Relaxed point defects in AgTlHgMgS4 (I-4)

Each is one defect in a periodic cell, named by the atoms that it adds and removes. Nearby atoms may have rearranged, and its site needn't be the most stable one. Unless it was free, the lattice is the bulk crystal's, which may come from another functional.

One Ag vacancy (Ag7Hg8Mg8S32Tl8), relaxed in r2SCAN:
63
Lattice="-11.7312 0 0 0 -11.7312 0 17.5968 17.5968 11.612" pbc="T T T"
Tl -8.84 -8.864 0.034
Ag -5.866 -5.866 0
Ag 0 -5.866 0.024
Tl -2.891 -2.867 0.034
S -1.456 -1.308 1.397
S 1.456 1.308 1.397
S -7.397 -7.286 1.468
S -1.506 -7.295 1.5
S -4.334 -4.445 1.468
S 1.506 -4.436 1.5
S -7.38 -1.414 1.47
S -4.352 1.414 1.47
Hg -0.07 -2.846 2.814
Hg 0.07 2.846 2.814
Mg -2.924 -5.862 2.907
Mg 2.924 -5.869 2.907
Hg -5.873 -2.941 2.869
Mg -2.915 -0.018 2.882
Mg 2.915 0.018 2.882
Hg -5.859 2.941 2.869
S -1.499 -4.426 4.309
S 4.35 -4.445 4.324
S -4.349 -1.429 4.316
S 1.522 -1.432 4.317
S -1.522 1.432 4.317
S 4.349 1.429 4.316
S -4.35 4.445 4.324
S 1.499 4.426 4.309
Ag -2.926 -2.938 5.801
Tl 0 0 5.786
Tl 5.866 0 5.806
Ag 2.926 2.938 5.801
Ag 8.804 2.939 5.811
Tl 0 5.866 5.806
Tl 5.866 5.866 5.826
Ag 2.927 8.792 5.811
S 1.42 1.516 7.288
S 7.295 1.517 7.296
S 4.434 4.344 7.295
S 10.292 4.367 7.303
S 1.439 7.365 7.303
S 7.298 7.387 7.295
S 4.437 10.215 7.296
S 10.311 10.215 7.288
Mg 11.728 2.941 8.705
Mg 5.884 2.95 8.73
Mg 5.847 8.781 8.73
Mg 11.735 8.79 8.705
Hg 2.925 11.738 8.743
Hg 8.806 11.724 8.743
Hg 8.712 5.795 8.798
Hg 3.019 5.936 8.798
S 13.161 4.359 10.112
S 10.301 7.372 10.112
S 7.28 10.217 10.141
S 13.152 10.2 10.144
S 4.451 13.245 10.141
S 10.311 13.262 10.144
S 7.174 4.41 10.215
S 4.557 7.322 10.215
Ag 11.731 5.866 11.588
Tl 14.73 8.756 11.578
Tl 8.733 14.706 11.578
